Relaxed point defects in Sr3S2As2Ga2 (R-3m)

Each is one defect in a periodic cell, named by the atoms that it adds and removes. Nearby atoms may have rearranged, and its site needn't be the most stable one. Unless it was free, the lattice is the bulk crystal's, which may come from another functional.

One S vacancy (As14Ga14S13Sr21), relaxed in r2SCAN:
62
Lattice="8.293 7.182 0 -10.3663 3.591 0 -20.7326 4.788 15.5842" pbc="T T T"
Sr 0 0.004 -0.001
Sr -6.221 3.591 0
Sr -2.069 3.588 -0.001
Sr 2.069 3.589 -0.001
Sr -4.146 7.182 0.002
Sr 0 7.181 0
Sr 4.147 7.182 0
S -4.14 2.393 1.784
S -6.226 5.985 1.784
S -2.07 5.979 1.784
S 2.069 5.98 1.784
S -4.143 9.582 1.784
S -0.003 9.582 1.784
Sr -12.435 4.79 3.568
Sr -8.298 4.791 3.567
Sr -4.145 4.787 3.565
Sr -10.367 8.373 3.568
Sr -6.222 8.378 3.565
Sr -2.073 8.381 3.565
Sr 2.073 8.379 3.565
As -10.366 3.592 5.618
As -6.224 3.593 5.612
As -12.439 7.181 5.618
As -8.294 7.182 5.619
As -4.146 7.182 5.618
As -10.367 10.767 5.613
As -6.215 10.775 5.612
Ga -18.66 5.982 6.573
Ga -14.515 5.987 6.573
Ga -10.366 5.985 6.574
Ga -6.22 5.985 6.575
Ga -12.44 9.575 6.575
Ga -8.29 9.577 6.573
Ga -4.146 9.576 6.575
Ga -18.66 5.985 9.007
Ga -14.513 5.985 9.007
Ga -10.366 5.985 9.008
Ga -16.586 9.576 9.009
Ga -12.44 9.576 9.009
Ga -8.293 9.576 9.007
Ga -4.147 9.576 9.009
As -16.586 4.788 9.961
As -12.439 4.789 9.963
As -18.659 8.379 9.962
As -14.513 8.379 9.962
As -10.366 8.379 9.962
As -16.586 11.97 9.962
As -12.44 11.969 9.962
Sr -24.879 7.182 12.017
Sr -20.732 7.182 12.016
Sr -16.585 7.181 12.018
Sr -12.439 7.183 12.018
Sr -18.659 10.773 12.017
Sr -14.514 10.772 12.018
Sr -10.366 10.772 12.017
S -22.805 5.985 13.802
S -18.66 5.985 13.802
S -24.872 9.573 13.808
S -20.733 9.575 13.802
S -16.592 9.571 13.808
S -12.441 9.584 13.808
S -18.659 13.167 13.802
